Relaxed structures from a DFT study of an adatom of Ti on free-standing monolayer antimonene (buckled honeycomb)

They can include metastable forms and reference structures, such as a clean host or a free molecule. Learned potentials proposed many of the starting structures, and made any amorphous part.

A slab (Sb72Ti, charge -2), relaxed in HSE06:
73
Lattice="24.4802 0 0 -12.2401 21.2005 0 0 0 18" pbc="T T F"
Sb 22.149 3.665 7.264
Sb -0.022 14.108 7.775
Sb 4.131 14.104 7.808
Sb 2.054 17.705 7.786
Sb 2.056 10.543 7.934
Sb -2.088 17.699 7.865
Sb 6.176 17.684 7.943
Sb 12.257 0.068 8
Sb -2.033 10.502 8.048
Sb -4.129 14.089 7.974
Sb 16.411 0.046 8.071
Sb 8.121 0.057 8.131
Sb 6.178 10.555 8.097
Sb 8.226 14.106 8.094
Sb -6.188 17.679 8.117
Sb 18.397 3.529 8.242
Sb 10.202 3.573 8.238
Sb -4.055 7.035 8.231
Sb 16.286 14.112 8.21
Sb 6.019 3.558 8.339
Sb 14.319 3.589 8.282
Sb 4.017 7 8.287
Sb 8.166 7.055 8.289
Sb 18.331 10.535 8.257
Sb 10.232 10.579 8.307
Sb 12.25 14.133 8.273
Sb 14.207 17.744 8.324
Sb 10.224 17.757 8.284
Sb 12.253 7.07 8.378
Sb 16.326 7.06 8.359
Sb 14.281 10.584 8.363
Sb 4.009 0.043 8.464
Sb 20.657 0.151 8.549
Sb -0.002 6.777 8.537
Sb -0.056 0.345 8.729
Sb 1.709 3.407 8.727
Sb 2.038 15.312 9.33
Sb -2.003 15.317 9.426
Sb 0.013 18.806 9.44
Ti -1.176 3.028 9.488
Sb 0.042 11.827 9.479
Sb 4.049 11.819 9.504
Sb 6.069 15.316 9.506
Sb 4.062 18.783 9.496
Sb 20.706 4.536 9.601
Sb -4.044 18.821 9.608
Sb 10.238 1.134 9.704
Sb 14.312 1.109 9.683
Sb -4.006 11.788 9.655
Sb -6.065 15.299 9.679
Sb 18.34 1.185 9.843
Sb -2.057 8.268 9.828
Sb 6.07 8.252 9.804
Sb 2.037 8.38 9.792
Sb 8.114 11.806 9.764
Sb 10.171 15.35 9.796
Sb 8.042 18.777 9.8
Sb 6.192 1.181 9.897
Sb 8.13 4.688 9.873
Sb 12.241 4.668 9.911
Sb 16.369 4.688 9.928
Sb 10.172 8.239 9.933
Sb 18.409 8.216 9.912
Sb 12.234 11.807 9.922
Sb 16.36 11.8 9.884
Sb 14.288 15.347 9.851
Sb -8.128 18.779 9.886
Sb 4.054 4.775 10.04
Sb 14.302 8.236 9.981
Sb 12.175 18.828 10.036
Sb 2.149 1.114 10.329
Sb 22.329 0.781 10.736
Sb 0.278 5.011 10.723

A slab (Sb72Ti, charge +2), relaxed in rev-vdW-DF2:
73
Lattice="24.5874 0 0 -12.2937 21.2933 0 0 0 18" pbc="T T F"
Sb -0.194 1.098 7.044
Sb -4.005 7.119 7.701
Sb 16.361 7.093 7.754
Sb 14.3 3.5 7.942
Sb 18.424 3.47 7.857
Sb -6.109 10.646 7.882
Sb 14.318 10.689 7.918
Sb 12.246 7.099 7.971
Sb -1.986 10.69 8.027
Sb -8.163 14.19 7.96
Sb -4.075 14.237 8.022
Sb 10.225 3.549 8.084
Sb 10.208 10.679 8.092
Sb 12.28 14.269 8.096
Sb -6.178 17.757 8.067
Sb -0.048 21.246 8.141
Sb -8.24 21.256 8.054
Sb -4.202 21.291 8.133
Sb 0.013 7.015 8.234
Sb 8.16 7.113 8.218
Sb 0.055 14.212 8.227
Sb -2.044 17.746 8.152
Sb 4.121 21.225 8.228
Sb 6.136 3.613 8.268
Sb 2.068 10.614 8.292
Sb 6.138 10.686 8.312
Sb 8.191 14.302 8.299
Sb 2.087 17.745 8.332
Sb 14.207 17.837 8.286
Sb 2.146 3.767 8.399
Sb 4.081 7.066 8.415
Sb 4.105 14.202 8.373
Sb 6.205 17.789 8.561
Sb 22.803 3.059 8.713
Sb 10.251 18.096 8.698
Sb 8.384 21.249 8.947
Ti 11.346 20.961 9.228
Sb 1.611 1.027 9.317
Sb 20.377 4.842 9.418
Sb 18.457 8.163 9.407
Sb 16.384 4.779 9.471
Sb 14.38 8.279 9.508
Sb 12.333 4.75 9.645
Sb -2.186 8.285 9.613
Sb -4.128 11.817 9.608
Sb 16.411 11.778 9.565
Sb 14.303 1.238 9.727
Sb 10.302 8.306 9.737
Sb 12.32 11.834 9.673
Sb 14.417 15.317 9.714
Sb -6.168 15.352 9.671
Sb 6.025 1.175 9.808
Sb 10.183 1.196 9.75
Sb 8.272 4.731 9.846
Sb -0.05 11.816 9.84
Sb -2.093 15.365 9.781
Sb -4.153 18.913 9.76
Sb -8.192 18.956 9.779
Sb 18.3 1.399 9.862
Sb 8.277 11.864 9.876
Sb 10.342 15.399 9.906
Sb -0.055 18.94 9.865
Sb 1.963 8.257 9.973
Sb 6.195 8.308 9.965
Sb 4.079 11.806 9.99
Sb 2.021 15.38 9.983
Sb 4.242 4.732 10.13
Sb 0.085 4.791 10.098
Sb 6.152 15.328 10.068
Sb 4.043 18.988 10.052
Sb 12.513 18.772 10.425
Sb 8.097 18.836 10.479
Sb 22.318 1.319 10.956

A slab (Sb72Ti, charge +1, net moment 1 μB), relaxed in rev-vdW-DF2:
73
Lattice="24.5874 0 0 -12.2937 21.2933 0 0 0 18" pbc="T T F"
Sb -2.048 3.984 6.808
Sb 2.274 3.358 7.945
Sb 18.216 3.358 7.943
Sb 4.102 7.145 7.972
Sb 8.203 7.089 7.989
Sb 12.286 7.089 7.989
Sb 16.387 7.146 7.972
Sb -4.109 7.171 7.987
Sb 0.011 7.171 7.987
Sb 6.141 10.692 8.04
Sb 10.245 10.68 8
Sb 14.348 10.692 8.04
Sb 6.178 3.514 8.092
Sb 10.245 3.518 8.089
Sb 14.312 3.514 8.092
Sb 8.19 14.258 8.106
Sb 12.299 14.258 8.106
Sb -6.108 10.648 8.17
Sb -2.049 10.641 8.23
Sb 2.01 10.648 8.17
Sb -8.171 14.231 8.229
Sb 4.073 14.231 8.228
Sb -4.087 21.252 8.225
Sb -0.012 21.252 8.225
Sb -4.081 14.18 8.318
Sb -0.017 14.18 8.318
Sb -6.137 17.731 8.342
Sb -2.049 17.72 8.335
Sb 2.04 17.731 8.341
Sb -10.215 17.806 8.27
Sb 6.117 17.806 8.269
Sb 10.245 17.859 8.279
Sb -8.198 21.226 8.327
Sb 4.099 21.226 8.326
Sb 20.648 0.268 8.975
Sb 24.429 0.268 8.977
Ti 22.538 2.367 8.999
Sb -0.156 4.463 9.023
Sb 20.646 4.463 9.022
Sb 4.107 4.797 9.634
Sb 16.384 4.796 9.633
Sb 6.162 8.288 9.629
Sb 10.245 8.295 9.622
Sb 14.327 8.288 9.629
Sb 8.212 4.767 9.699
Sb 12.278 4.767 9.699
Sb -2.049 8.164 9.733
Sb 2.085 8.216 9.728
Sb 18.404 8.216 9.728
Sb 8.214 11.84 9.681
Sb 12.275 11.84 9.681
Sb 6.185 1.22 9.841
Sb 10.245 1.216 9.822
Sb 14.304 1.22 9.84
Sb 4.126 11.793 9.776
Sb 16.364 11.793 9.777
Sb 6.185 15.38 9.837
Sb 10.245 15.383 9.784
Sb 14.305 15.379 9.838
Sb -4.105 11.77 9.905
Sb 0.007 11.77 9.905
Sb 2.282 1.376 10.033
Sb 18.208 1.376 10.03
Sb -6.151 15.341 9.954
Sb 2.053 15.341 9.953
Sb -2.049 15.356 9.986
Sb -8.185 18.887 10.004
Sb -4.087 18.946 9.958
Sb -0.01 18.946 9.958
Sb 4.087 18.888 10.003
Sb 8.182 18.857 10.018
Sb 12.308 18.857 10.019
Sb 22.538 0.751 11.192

A slab (Sb72Ti), relaxed in rev-vdW-DF2:
73
Lattice="24.5874 0 0 -12.2937 21.2933 0 0 0 18" pbc="T T F"
Sb 0.237 0.207 7.156
Sb -6.146 10.642 8.225
Sb -4.084 7.103 8.324
Sb -1.995 10.654 8.336
Sb -8.188 14.197 8.278
Sb -4.057 14.221 8.297
Sb 16.377 7.068 8.361
Sb 14.304 10.645 8.357
Sb -6.174 17.748 8.415
Sb 10.213 3.535 8.549
Sb 14.328 3.533 8.486
Sb 18.494 3.546 8.528
Sb 1.996 3.585 8.506
Sb -0.007 7.068 8.494
Sb 12.253 7.079 8.47
Sb 2.087 10.634 8.54
Sb 10.214 10.64 8.517
Sb 0.065 14.221 8.467
Sb 12.305 14.236 8.516
Sb -2.031 17.774 8.468
Sb -8.2 21.236 8.463
Sb 8.14 0.013 8.556
Sb 12.307 0.001 8.569
Sb 6.111 3.538 8.579
Sb 4.077 7.048 8.629
Sb 8.16 7.085 8.583
Sb 6.151 10.653 8.637
Sb 4.146 14.21 8.646
Sb 2.099 17.766 8.612
Sb 4.169 21.29 8.63
Sb 22.523 3.362 8.729
Sb 8.225 14.249 8.66
Sb 14.176 17.821 8.677
Sb 6.233 17.787 8.825
Sb 10.292 17.952 8.98
Sb 8.401 21.231 8.995
Ti 11.383 20.775 9.385
Sb 1.591 0.916 9.564
Sb 18.45 8.317 9.918
Sb -4.112 11.827 9.89
Sb 16.426 11.829 9.899
Sb -2.1 8.32 10.015
Sb 14.358 8.29 10.018
Sb -6.136 15.32 9.953
Sb -2.063 15.36 10.035
Sb 12.295 4.733 10.139
Sb 16.386 4.756 10.085
Sb 20.477 4.871 10.134
Sb -0.03 11.836 10.077
Sb 12.319 11.816 10.09
Sb 14.462 15.306 10.089
Sb -8.176 18.907 10.134
Sb -4.131 18.882 10.105
Sb 6.07 1.169 10.207
Sb 10.224 1.174 10.193
Sb 14.361 1.22 10.194
Sb -0.008 4.744 10.199
Sb 8.175 4.709 10.213
Sb 1.991 8.27 10.189
Sb 10.254 8.275 10.163
Sb 8.246 11.83 10.242
Sb 2.037 15.378 10.219
Sb -0.021 18.918 10.189
Sb 18.464 1.277 10.293
Sb 4.059 4.659 10.252
Sb 6.137 8.261 10.258
Sb 4.079 11.82 10.254
Sb 10.348 15.359 10.296
Sb 4.079 18.965 10.33
Sb 6.169 15.348 10.355
Sb 8.157 18.899 10.67
Sb 22.395 1.443 10.844
Sb 12.466 18.672 10.806

A slab (Sb72Ti, charge -1, net moment 1 μB), relaxed in rev-vdW-DF2:
73
Lattice="24.5874 0 0 -12.2937 21.2933 0 0 0 18" pbc="T T F"
Sb 0.131 0.576 7.212
Sb -2.003 10.61 7.942
Sb 18.41 10.63 7.931
Sb -4.073 14.211 7.938
Sb 0.058 14.222 8.046
Sb 16.373 14.204 8.015
Sb 20.481 7.054 8.052
Sb 2.087 10.598 8.121
Sb -2.032 17.795 8.146
Sb -0.011 6.973 8.162
Sb 16.36 7.046 8.194
Sb 14.298 10.624 8.155
Sb 4.15 14.201 8.242
Sb -6.181 17.762 8.155
Sb 2.044 3.497 8.306
Sb 4.116 7.028 8.327
Sb 12.266 7.069 8.348
Sb 6.184 10.642 8.292
Sb 10.234 10.633 8.306
Sb 12.292 14.25 8.292
Sb 2.103 17.791 8.279
Sb -8.245 21.257 8.299
Sb 8.144 0.04 8.353
Sb 12.302 0.027 8.357
Sb 6.132 3.54 8.398
Sb 10.239 3.546 8.418
Sb 14.333 3.538 8.381
Sb 18.504 3.517 8.407
Sb 8.188 7.071 8.393
Sb 8.256 14.258 8.359
Sb 16.467 0.034 8.455
Sb 6.221 17.786 8.5
Sb 14.188 17.854 8.485
Sb 22.54 3.233 8.595
Sb 10.312 17.995 8.663
Sb 8.38 21.242 8.759
Ti 11.323 20.84 9.35
Sb -4.086 11.812 9.523
Sb 1.67 0.961 9.644
Sb -0.024 11.826 9.641
Sb 16.441 11.841 9.639
Sb -6.115 15.303 9.644
Sb -2.053 15.34 9.649
Sb -2.078 8.301 9.658
Sb 18.478 8.328 9.658
Sb 1.98 8.259 9.806
Sb 4.06 11.807 9.839
Sb 14.456 15.324 9.848
Sb 2.031 15.354 9.81
Sb -4.113 18.863 9.829
Sb 0.025 4.706 9.947
Sb 20.495 4.895 9.945
Sb 14.38 8.306 9.859
Sb 12.324 11.842 9.872
Sb 8.214 11.853 9.946
Sb -8.145 18.9 9.927
Sb -0.018 18.886 9.889
Sb 6.067 1.161 10.009
Sb 10.225 1.153 10.016
Sb 14.347 1.183 10.031
Sb 4.08 4.708 10.029
Sb 8.173 4.714 10.049
Sb 12.303 4.734 10.031
Sb 16.419 4.757 9.952
Sb 6.118 8.293 9.972
Sb 10.246 8.296 9.99
Sb 6.141 15.326 9.991
Sb 10.328 15.399 10.044
Sb 4.075 18.928 10.042
Sb 18.454 1.259 10.18
Sb 8.148 18.862 10.351
Sb 12.43 18.634 10.599
Sb 22.233 1.428 10.788

A slab (Sb72Ti, charge -2), relaxed in rev-vdW-DF2:
73
Lattice="24.5874 0 0 -12.2937 21.2933 0 0 0 18" pbc="T T F"
Sb -1.801 4.399 7.009
Sb 18.58 3.427 7.848
Sb 12.31 0.036 7.941
Sb 8.16 0.056 7.932
Sb -2.048 17.747 7.875
Sb 4 0.024 8.047
Sb 2.028 3.556 8.015
Sb -2.033 10.663 7.987
Sb 0.046 14.142 8.038
Sb -4.128 14.152 7.964
Sb -6.207 17.741 7.951
Sb 2.09 17.71 8.037
Sb 4.142 21.26 8.046
Sb 10.287 3.61 8.115
Sb 14.476 3.614 8.1
Sb 6.101 3.638 8.152
Sb 16.486 7.142 8.24
Sb 18.474 10.54 8.197
Sb 16.342 14.187 8.152
Sb 14.257 17.785 8.177
Sb 20.567 0.007 8.282
Sb 24.371 0.235 8.315
Sb 0.034 7.087 8.264
Sb 12.291 7.128 8.293
Sb 2.091 10.574 8.329
Sb 14.352 10.612 8.344
Sb 4.144 14.155 8.293
Sb 6.174 17.696 8.256
Sb 8.206 7.15 8.357
Sb 4.075 7.168 8.356
Sb 12.267 14.171 8.372
Sb 10.229 17.751 8.357
Sb 20.525 6.677 8.475
Sb 6.168 10.643 8.486
Sb 10.253 10.652 8.48
Sb 8.217 14.174 8.455
Ti 21.218 3.63 8.996
Sb -0.387 4.545 9.528
Sb -2.065 15.397 9.538
Sb -4.101 18.939 9.504
Sb -0.031 18.939 9.544
Sb 10.239 1.148 9.599
Sb 6.115 1.171 9.63
Sb 14.357 1.174 9.618
Sb -6.111 15.416 9.633
Sb 18.41 1.25 9.699
Sb 2.045 1.279 9.742
Sb 16.706 4.657 9.66
Sb -4.028 11.846 9.668
Sb -0.08 11.828 9.731
Sb 1.996 15.405 9.745
Sb -8.17 18.941 9.675
Sb 4.046 18.931 9.743
Sb 3.995 4.696 9.806
Sb 8.222 4.68 9.827
Sb 12.377 4.678 9.788
Sb -2.078 8.297 9.768
Sb 16.489 11.832 9.832
Sb 14.41 8.205 9.925
Sb 14.377 15.445 9.854
Sb 8.152 18.951 9.937
Sb 12.289 19.071 9.869
Sb 10.279 8.226 10.028
Sb 18.45 8.266 9.986
Sb 4.041 11.843 10.01
Sb 12.364 11.827 10.041
Sb 6.106 15.402 9.977
Sb 10.276 15.413 10.038
Sb 22.372 1.244 10.129
Sb 6.136 8.227 10.051
Sb 2.062 8.29 10.059
Sb 8.21 11.833 10.128
Sb 21.059 5.36 10.991
